Relaxed point defects in Ge2CdLi4TeSe6 (Cc)

Each is one defect in a periodic cell, named by the atoms that it adds and removes. Nearby atoms may have rearranged, and its site needn't be the most stable one. Unless it was free, the lattice is the bulk crystal's, which may come from another functional.

Ge in place of one Cd atom (Cd3Ge9Li16Se24Te4, charge +1, atomic moments summing to 0.7 μB), relaxed in r2SCAN:
56
Lattice="-9.1466 3.5897 -0.0128 0.6068 0 -10.7825 -9.1466 -10.7691 -0.0128" pbc="T T T"
Se -5.161 -6.09 -10.39
Se -5.196 1.034 -10.402
Ge -13.727 -4.715 -10.057
Ge -4.559 -1.167 -10.055
Se -10.416 -8.416 -9.848
Se -10.385 -1.286 -9.839
Li -9.899 -5.957 -9.279
Li -9.911 1.273 -9.257
Te -15.732 -6.048 -9.006
Te -6.601 -2.472 -9.019
Se -12.034 -4.89 -8.304
Se -2.947 -1.474 -8.346
Li -6.085 -5.186 -8.25
Li -6.06 1.966 -8.233
Ge -11.366 -2.54 -7.775
Cd -2.154 0.976 -7.714
Se -8.247 -6.088 -7.348
Se -8.267 1.174 -7.327
Li -7.465 -1.082 -6.657
Se -13.325 -8.397 -6.625
Li -7.418 -8.327 -6.6
Se -4.167 -4.878 -6.584
Li -12.733 -5.956 -6.011
Se -9.525 -2.657 -6.048
Li -3.572 -2.323 -6.027
Se -9.384 -9.761 -5.874
Ge -8.916 -4.923 -5.474
Ge -8.875 2.345 -5.417
Se -14.652 -4.67 -4.971
Se -5.511 -1.042 -5.04
Ge -4.891 1.182 -4.694
Ge -4.917 -6.05 -4.627
Se -10.727 -5.999 -4.434
Se -10.724 1.237 -4.439
Li -10.265 -1.242 -3.942
Li -10.2 -8.469 -3.832
Te -6.948 -4.617 -3.713
Te -6.929 2.452 -3.632
Se -12.424 -9.304 -2.983
Se -12.415 -2.137 -2.973
Li -15.483 -5.633 -2.79
Li -6.342 -1.84 -2.814
Cd -11.601 -4.578 -2.331
Cd -2.46 -0.964 -2.31
Se -8.611 -1.163 -1.951
Se -8.515 -8.343 -1.914
Li -7.668 -6.07 -1.289
Se -4.487 -2.361 -1.194
Li -7.737 1.092 -1.239
Se -13.585 -5.951 -1.13
Li -13.04 -8.457 -0.657
Li -13.025 -1.216 -0.675
Se -9.64 -4.641 -0.519
Se -9.659 2.594 -0.492
Ge -9.109 -2.405 -0.053
Ge -9.154 -9.509 -0.013

Cd in place of one Li atom (Cd9Ge16Li31Se48Te8, charge +1), loosely relaxed in r2SCAN:
112
Lattice="0.6068 7.1794 -10.7825 0.6068 -7.1794 -10.7825 -18.2932 0 -0.0257" pbc="T T T"
Te -15.169 1.116 -19.801
Se -2.35 -1.466 -19.129
Li -14.6 -1.602 -19.023
Cd -1.538 0.98 -18.499
Se -7.65 1.17 -18.106
Se -12.732 -1.216 -17.368
Li -6.83 -1.093 -17.417
Se -3.577 2.365 -17.358
Li -15.961 2.497 -17.413
Li -2.976 -2.349 -16.812
Li -12.121 1.237 -16.827
Se -8.761 -2.59 -16.679
Se 0.384 1.011 -16.646
Ge 0.887 -1.247 -16.186
Ge -8.295 2.352 -16.219
Se -4.902 -1.05 -15.79
Se -14.018 2.538 -15.793
Ge -13.442 -2.42 -15.46
Ge -4.244 1.148 -15.452
Se -0.967 -2.364 -15.226
Se -10.102 1.22 -15.207
Li -9.657 -1.264 -14.696
Li -0.46 2.354 -14.634
Te -6.278 2.556 -14.483
Te -6.322 -4.753 -14.406
Te -15.472 -1.118 -14.413
Se -11.812 -2.128 -13.754
Se -11.81 5.064 -13.759
Li -5.713 -2.082 -13.654
Se -2.646 1.449 -13.731
Li -14.91 1.597 -13.633
Li -5.721 5.27 -13.601
Cd -11.053 -4.583 -13.125
Cd -1.82 -0.995 -13.104
Cd -11.098 2.603 -13.145
Se -7.943 -1.289 -12.754
Se -17.096 -4.76 -12.717
Se -17.101 2.417 -12.718
Cd -7.126 1.126 -12.112
Li -7.122 -6.116 -12.018
Se -13.041 -5.974 -11.972
Li -16.262 -2.506 -12.026
Se -3.872 -2.372 -11.975
Se -13.05 1.2 -11.97
Li -16.27 4.674 -12.027
Se -3.876 4.819 -11.967
Li -3.277 -4.847 -11.424
Li -12.445 -1.259 -11.445
Li -3.241 2.382 -11.435
Li -12.437 5.93 -11.437
Se -9.075 -4.614 -11.3
Se 0.087 -1.019 -11.253
Se 0.081 6.164 -11.259
Se -9.177 2.584 -11.222
Ge 0.584 -5.939 -10.789
Ge -8.576 -2.385 -10.766
Ge 0.585 1.24 -10.787
Ge -8.557 4.847 -10.783
Se -5.193 -6.135 -10.397
Se -14.331 -2.552 -10.399
Se -5.142 1.059 -10.362
Se -14.335 4.633 -10.406
Ge -13.739 -4.771 -10.061
Ge -4.569 -1.209 -10.056
Ge -13.747 2.415 -10.061
Ge -4.575 6.013 -10.053
Se -10.421 -1.24 -9.853
Se -1.272 -4.822 -9.832
Se -1.267 2.357 -9.827
Se -10.421 5.931 -9.832
Li -9.928 -5.948 -9.268
Li -0.762 -2.36 -9.242
Li -9.95 1.204 -9.191
Li -0.766 4.828 -9.243
Te -6.619 -2.458 -9.011
Te -15.776 1.117 -9.019
Te -6.61 4.698 -9.013
Se -12.102 -5.063 -8.363
Se -2.95 -1.448 -8.353
Se -12.123 2.119 -8.352
Li -6.052 -5.2 -8.227
Li -15.212 -1.605 -8.242
Li -6.074 1.997 -8.187
Cd -11.355 -2.61 -7.727
Cd -2.141 1.005 -7.697
Cd -11.338 4.562 -7.707
Se -17.399 -2.427 -7.326
Se -8.255 1.153 -7.311
Se -17.398 4.758 -7.332
Se -13.346 -1.212 -6.591
Li -7.421 -1.088 -6.608
Se -4.181 2.371 -6.582
Li -16.57 2.503 -6.635
Li -3.564 -2.352 -6.032
Li -12.741 1.241 -6.036
Se -9.386 -2.573 -5.901
Se -0.217 1.014 -5.859
Ge 0.281 -1.246 -5.401
Ge -8.873 2.335 -5.411
Se -5.473 -1.058 -5.016
Se -14.641 2.54 -5.01
Ge -14.049 -2.416 -4.681
Ge -4.875 1.162 -4.674
Se -1.569 -2.36 -4.436
Se -10.724 1.227 -4.445
Li -10.236 -1.242 -3.872
Li -1.07 2.351 -3.845
Te -16.078 -1.12 -3.628
Se -3.261 1.461 -2.961
Li -15.512 1.599 -2.845
Cd -2.451 -0.982 -2.321
Se -8.563 -1.201 -1.932

Li in place of one Cd atom (Cd7Ge16Li33Se48Te8, charge -1), relaxed in r2SCAN:
112
Lattice="0.6068 7.1794 -10.7825 0.6068 -7.1794 -10.7825 -18.2932 0 -0.0257" pbc="T T T"
Te -15.171 1.133 -19.81
Se -2.329 -1.412 -19.119
Li -14.603 -1.586 -19.022
Li -1.589 0.97 -18.501
Se -7.623 1.188 -18.094
Se -12.722 -1.22 -17.371
Li -6.801 -1.083 -17.413
Se -3.52 2.345 -17.36
Li -16.021 2.473 -17.402
Li -2.965 -2.287 -16.837
Li -12.122 1.247 -16.836
Se -8.759 -2.574 -16.669
Se 0.309 1.005 -16.726
Ge 0.864 -1.185 -16.212
Ge -8.243 2.353 -16.178
Se -4.886 -1.026 -15.774
Se -14.034 2.544 -15.812
Ge -13.435 -2.413 -15.454
Ge -4.251 1.2 -15.477
Se -0.953 -2.359 -15.224
Se -10.11 1.234 -15.237
Li -0.466 2.316 -14.681
Li -9.607 -1.236 -14.645
Te -6.31 -4.713 -14.4
Te -15.468 -1.122 -14.423
Te -6.314 2.464 -14.396
Se -11.792 -2.13 -13.755
Se -11.796 5.044 -13.759
Se -2.652 1.466 -13.728
Li -5.737 -1.982 -13.616
Li -14.904 1.585 -13.647
Li -5.744 5.193 -13.627
Cd -11.006 -4.574 -13.111
Cd -1.863 -0.986 -13.127
Cd -11 2.6 -13.116
Se -17.065 -4.763 -12.739
Se -7.938 -1.17 -12.706
Se -17.095 2.412 -12.734
Li -7.107 -6.1 -12.011
Se -13.018 -5.96 -11.979
Li -16.273 -2.5 -12.034
Se -3.873 -2.375 -11.96
Li -7.113 1.094 -12.018
Se -13.027 1.223 -11.987
Li -16.27 4.674 -12.034
Se -3.883 4.819 -11.975
Li -3.235 -4.839 -11.379
Li -12.422 -1.243 -11.443
Li -3.27 2.364 -11.419
Li -12.421 5.936 -11.444
Se -9.058 -4.603 -11.279
Se 0.066 -1.013 -11.259
Se -9.066 2.579 -11.276
Se 0.103 6.185 -11.279
Ge 0.544 -5.894 -10.796
Ge -8.549 -2.348 -10.799
Ge 0.576 1.243 -10.799
Ge -8.542 4.835 -10.797
Se -5.182 -6.139 -10.406
Se -14.325 -2.543 -10.413
Se -5.18 1.048 -10.392
Se -14.329 4.64 -10.408
Ge -13.74 -4.768 -10.06
Ge -4.569 -1.17 -10.052
Ge -13.727 2.421 -10.07
Ge -4.522 6.014 -10.025
Se -1.263 -4.867 -9.763
Se -10.409 -1.233 -9.839
Se -1.252 2.382 -9.823
Se -10.41 5.946 -9.844
Li -9.901 -5.941 -9.252
Li -0.778 -2.403 -9.256
Li -9.906 1.239 -9.257
Li -0.776 4.889 -9.232
Te -6.609 -2.476 -9.008
Te -15.766 1.125 -9.03
Te -6.602 4.714 -9.019
Se -12.089 -5.05 -8.367
Se -12.091 2.13 -8.368
Se -2.942 -1.444 -8.344
Li -5.99 -5.212 -8.198
Li -15.2 -1.602 -8.246
Li -6.042 2.005 -8.224
Cd -11.306 -2.605 -7.719
Cd -2.169 1.012 -7.714
Cd -11.31 4.583 -7.722
Se -17.391 -2.415 -7.33
Se -8.24 1.173 -7.316
Se -17.391 4.755 -7.324
Se -13.329 -1.218 -6.592
Li -7.413 -1.089 -6.624
Se -4.18 2.395 -6.561
Li -16.569 2.506 -6.629
Li -12.718 1.243 -6.051
Li -3.585 -2.387 -6.04
Se -9.366 -2.572 -5.885
Se -0.227 1.016 -5.873
Ge 0.27 -1.242 -5.403
Ge -8.856 2.352 -5.409
Se -5.472 -1.04 -5.014
Se -14.618 2.54 -5.02
Ge -14.037 -2.422 -4.68
Ge -4.866 1.175 -4.659
Se -1.569 -2.36 -4.432
Se -10.711 1.234 -4.45
Li -10.216 -1.24 -3.864
Li -1.064 2.361 -3.844
Te -16.068 -1.122 -3.642
Se -3.25 1.463 -2.943
Li -15.491 1.598 -2.854
Cd -2.459 -0.992 -2.3
Se -8.555 -1.172 -1.931
